Relaxed structures: Pmmm KAuO2(001) on P63/mmc MoS2(0001)

6 cells of KAuO2(001) on 8 of MoS2(0001), with [100] along [11-20]; the film is strained by +5.0% and +4.2% in the plane and −2.4% along its normal. The learned potential PET-MAD placed the film on the substrate, for up to three pairs of terminations. DFT then relaxed up to 6 Å on each side of the interface, with the rest of the substrate held and the rest of the film rigid, and the same atoms of each slab alone.

The interface (24 Au, 24 K, 32 Mo, 48 O and 64 S atoms), relaxed in r2SCAN+rVV10:
192
Lattice="-6.3495 0 0 3.1748 -10.9977 0 0 0 60.48" pbc="T T F"
S -1.589 -10.08 6.918
S 1.586 -10.08 6.918
S -3.176 -7.33 6.918
S -0.001 -7.33 6.918
S -4.763 -4.581 6.918
S -1.589 -4.581 6.918
S -3.176 -1.832 6.918
S -0.001 -1.832 6.918
Mo -3.177 -9.164 8.474
Mo -0.002 -9.164 8.474
Mo -1.59 -6.415 8.474
Mo 1.585 -6.415 8.474
Mo -3.177 -3.666 8.474
Mo -0.002 -3.666 8.474
Mo -4.764 -0.916 8.474
Mo -1.59 -0.916 8.474
S -1.589 -10.079 10.03
S 1.585 -10.079 10.03
S -3.177 -7.33 10.03
S -0.002 -7.33 10.03
S -4.764 -4.58 10.03
S -1.589 -4.58 10.03
S -3.177 -1.831 10.03
S -0.002 -1.831 10.03
S -3.175 -9.165 13.079
S 0 -9.165 13.079
S -1.587 -6.415 13.079
S 1.587 -6.415 13.079
S -3.175 -3.666 13.079
S 0 -3.666 13.079
S -4.762 -0.916 13.079
S -1.587 -0.916 13.079
Mo -1.587 -10.081 14.635
Mo 1.587 -10.081 14.635
Mo -3.175 -7.332 14.635
Mo 0 -7.332 14.635
Mo -4.762 -4.582 14.635
Mo -1.587 -4.582 14.635
Mo -3.175 -1.833 14.635
Mo 0 -1.833 14.635
S -3.175 -9.165 16.191
S 0 -9.165 16.191
S -1.587 -6.415 16.191
S 1.587 -6.415 16.191
S -3.175 -3.666 16.191
S 0 -3.666 16.191
S -4.762 -0.916 16.191
S -1.587 -0.916 16.191
S -1.587 -10.081 19.28
S 1.587 -10.081 19.28
S -3.175 -7.332 19.28
S 0 -7.332 19.28
S -4.762 -4.582 19.28
S -1.587 -4.582 19.28
S -3.175 -1.833 19.28
S 0 -1.833 19.28
Mo -3.175 -9.165 20.836
Mo 0 -9.165 20.836
Mo -1.587 -6.415 20.836
Mo 1.587 -6.415 20.836
Mo -3.175 -3.666 20.836
Mo 0 -3.666 20.836
Mo -4.762 -0.916 20.836
Mo -1.587 -0.916 20.836
S -1.587 -10.081 22.392
S 1.587 -10.081 22.392
S -3.175 -7.332 22.392
S 0 -7.332 22.392
S -4.762 -4.582 22.392
S -1.587 -4.582 22.392
S -3.175 -1.833 22.392
S 0 -1.833 22.392
S -3.17 -9.163 25.447
S 0.004 -9.161 25.445
S -3.17 -3.67 25.442
S 0.004 -3.669 25.443
S -4.756 -0.916 25.44
S -1.585 -0.916 25.44
S -1.583 -6.42 25.45
S 1.592 -6.42 25.451
Mo -1.579 -10.083 26.997
Mo 1.588 -10.083 26.997
Mo -3.17 -7.332 27.004
Mo 0.004 -7.335 27.007
Mo -4.754 -4.585 26.998
Mo -1.588 -4.585 26.998
Mo -3.171 -1.837 26.994
Mo 0.005 -1.83 26.991
S -3.17 -9.175 28.543
S 0.004 -3.66 28.53
S -4.758 -0.919 28.544
S -1.582 -0.919 28.543
S 0.004 -9.17 28.557
S -1.582 -6.415 28.559
S 1.591 -6.415 28.559
S -3.171 -3.665 28.554
K -3.135 -7.926 31.601
K -3.135 -0.619 31.591
K 0.043 -4.328 31.652
O -1.546 -9.782 32.85
O 1.629 -9.783 32.85
O -1.548 -6.139 32.88
O 1.627 -6.14 32.881
O -4.721 -2.456 32.857
O -1.546 -2.456 32.857
Au -3.133 -9.824 34.116
Au 0.042 -9.748 34.117
Au 0.039 -6.176 34.147
Au -3.134 -6.097 34.146
Au -3.133 -2.492 34.123
Au 0.041 -2.413 34.123
O -1.545 -9.789 35.396
O 1.63 -9.789 35.396
O -1.548 -6.129 35.425
O 1.627 -6.13 35.424
O -4.721 -2.452 35.402
O -1.546 -2.453 35.402
K -3.128 -7.958 36.944
K 0.047 -7.958 36.944
K -3.128 -4.292 36.944
K 0.047 -4.292 36.944
K -3.128 -0.626 36.944
K 0.047 -0.626 36.944
O -1.54 -9.791 38.492
O 1.635 -9.791 38.492
O -1.54 -6.125 38.492
O 1.635 -6.125 38.492
O -4.715 -2.459 38.492
O -1.54 -2.459 38.492
Au -3.127 -9.791 39.778
Au 0.048 -9.791 39.778
Au -3.127 -6.125 39.778
Au 0.048 -6.125 39.778
Au -3.127 -2.459 39.778
Au 0.048 -2.459 39.778
O -1.54 -9.792 41.064
O 1.635 -9.792 41.064
O -1.54 -6.126 41.064
O 1.635 -6.126 41.064
O -4.715 -2.46 41.064
O -1.54 -2.46 41.064
K -3.128 -7.958 42.612
K 0.047 -7.958 42.612
K -3.128 -4.292 42.612
K 0.047 -4.292 42.612
K -3.128 -0.626 42.612
K 0.047 -0.626 42.612
O -1.54 -9.791 44.16
O 1.635 -9.791 44.16
O -1.54 -6.125 44.16
O 1.635 -6.125 44.16
O -4.715 -2.459 44.16
O -1.54 -2.459 44.16
Au -3.127 -9.791 45.446
Au 0.048 -9.791 45.446
Au -3.127 -6.125 45.446
Au 0.048 -6.125 45.446
Au -3.127 -2.459 45.446
Au 0.048 -2.459 45.446
O -1.54 -9.792 46.732
O 1.635 -9.792 46.732
O -1.54 -6.126 46.732
O 1.635 -6.126 46.732
O -4.715 -2.46 46.732
O -1.54 -2.46 46.732
K -3.128 -7.958 48.281
K 0.047 -7.958 48.281
K -3.128 -4.292 48.281
K 0.047 -4.292 48.281
K -3.128 -0.626 48.281
K 0.047 -0.626 48.281
O -1.547 -9.789 49.836
O 1.629 -9.79 49.836
O -1.546 -6.124 49.836
O 1.628 -6.123 49.836
O -4.721 -2.458 49.836
O -1.547 -2.457 49.836
Au 0.042 -9.847 51.116
Au -3.133 -9.726 51.116
Au -3.132 -6.181 51.116
Au 0.042 -6.06 51.116
Au 0.042 -2.515 51.116
Au -3.133 -2.394 51.116
O -1.547 -9.786 52.395
O 1.63 -9.787 52.395
O -1.545 -6.121 52.395
O 1.628 -6.12 52.395
O -4.72 -2.455 52.395
O -1.547 -2.454 52.395
K 0.045 -7.955 53.562
K -3.13 -4.29 53.562
K 0.045 -0.624 53.562

The strained slab of Pmmm KAuO2(001) alone (24 Au, 24 K and 48 O atoms), relaxed in r2SCAN+rVV10:
96
Lattice="-6.3495 0 0 3.1748 -10.9977 0 0 0 35.84" pbc="T T F"
K -3.126 -7.956 7.012
K 0.049 -4.29 7.012
K -3.126 -0.625 7.012
O -1.54 -9.789 8.145
O 1.635 -9.789 8.145
O -1.54 -6.123 8.145
O 1.635 -6.123 8.145
O -4.715 -2.457 8.145
O -1.54 -2.457 8.145
Au -3.127 -9.837 9.427
Au 0.047 -9.742 9.427
Au 0.048 -6.171 9.427
Au -3.127 -6.076 9.427
Au -3.127 -2.506 9.427
Au 0.047 -2.41 9.427
O -1.54 -9.791 10.707
O 1.635 -9.79 10.707
O -1.54 -6.125 10.707
O 1.635 -6.125 10.707
O -4.715 -2.459 10.707
O -1.54 -2.459 10.707
K -3.125 -7.959 12.252
K 0.05 -7.959 12.252
K -3.125 -4.293 12.252
K 0.05 -4.293 12.252
K -3.125 -0.627 12.252
K 0.05 -0.627 12.252
O -1.537 -9.791 13.799
O 1.638 -9.791 13.799
O -1.537 -6.126 13.799
O 1.638 -6.126 13.799
O -4.711 -2.46 13.799
O -1.537 -2.46 13.799
Au -3.123 -9.792 15.085
Au 0.051 -9.792 15.085
Au -3.123 -6.126 15.085
Au 0.051 -6.126 15.085
Au -3.123 -2.46 15.085
Au 0.051 -2.46 15.085
O -1.536 -9.792 16.371
O 1.638 -9.792 16.371
O -1.536 -6.126 16.371
O 1.638 -6.126 16.371
O -4.711 -2.461 16.371
O -1.536 -2.461 16.371
K -3.125 -7.959 17.92
K 0.05 -7.959 17.92
K -3.125 -4.293 17.92
K 0.05 -4.293 17.92
K -3.125 -0.627 17.92
K 0.05 -0.627 17.92
O -1.537 -9.791 19.467
O 1.638 -9.791 19.467
O -1.537 -6.126 19.467
O 1.638 -6.126 19.467
O -4.711 -2.46 19.467
O -1.537 -2.46 19.467
Au -3.123 -9.792 20.753
Au 0.051 -9.792 20.753
Au -3.123 -6.126 20.753
Au 0.051 -6.126 20.753
Au -3.123 -2.46 20.753
Au 0.051 -2.46 20.753
O -1.536 -9.792 22.039
O 1.638 -9.792 22.039
O -1.536 -6.126 22.039
O 1.638 -6.126 22.039
O -4.711 -2.461 22.039
O -1.536 -2.461 22.039
K -3.125 -7.959 23.588
K 0.05 -7.959 23.588
K -3.125 -4.293 23.588
K 0.05 -4.293 23.588
K -3.125 -0.627 23.588
K 0.05 -0.627 23.588
O -1.544 -9.79 25.143
O 1.632 -9.791 25.143
O -1.543 -6.125 25.143
O 1.631 -6.124 25.143
O -4.718 -2.459 25.143
O -1.544 -2.458 25.143
Au 0.046 -9.848 26.423
Au -3.129 -9.726 26.423
Au -3.129 -6.182 26.423
Au 0.046 -6.061 26.423
Au 0.046 -2.516 26.423
Au -3.129 -2.395 26.423
O -1.543 -9.787 27.702
O 1.633 -9.787 27.702
O -1.542 -6.121 27.702
O 1.631 -6.121 27.702
O -4.716 -2.455 27.702
O -1.543 -2.455 27.702
K 0.048 -7.956 28.869
K -3.126 -4.29 28.869
K 0.048 -0.624 28.869
